Relaxed crystal structures

EuMgGe (Pnma), relaxed in r2SCAN:
{"group": "Pnma", "cell": {"a": 7.614, "b": 4.503, "c": 8.499}, "sites": [["Eu", "4c", 0.018, 0.25, 0.1818], ["Mg", "4c", 0.144, 0.25, 0.563], ["Ge", "4c", 0.2748, 0.25, 0.8877]]}

NaMgBi (Pnma), relaxed in r2SCAN:
{"group": "Pnma", "cell": {"a": 8.086, "b": 4.761, "c": 8.708}, "sites": [["Na", "4c", 0.0201, 0.25, 0.1713], ["Mg", "4c", 0.1406, 0.25, 0.5671], ["Bi", "4c", 0.2759, 0.25, 0.8846]]}

MgNiSb (Pnma), relaxed in PBE:
{"group": "Pnma", "cell": {"a": 7.548, "b": 4.227, "c": 7.022}, "sites": [["Mg", "4c", -0.0056, 0.25, 0.2068], ["Ni", "4c", 0.1017, 0.25, 0.5664], ["Sb", "4c", 0.2615, 0.25, 0.9027]]}

MgZnSb (Pnma), relaxed in PBE:
{"group": "Pnma", "cell": {"a": 8.946, "b": 3.74, "c": 8.152}, "sites": [["Mg", "4c", 0.0738, 0.25, 0.1976], ["Zn", "4c", 0.0871, 0.25, 0.5472], ["Sb", "4c", 0.1928, 0.25, 0.8579]]}

MgHg2 (Pnma), relaxed in PBE:
{"group": "Pnma", "cell": {"a": 6.083, "b": 4.865, "c": 9.293}, "sites": [["Hg", "4c", 0.1073, 0.25, 0.1942], ["Hg", "4c", 0.1605, 0.25, 0.5392], ["Mg", "4c", 0.1736, 0.25, 0.8653]]}
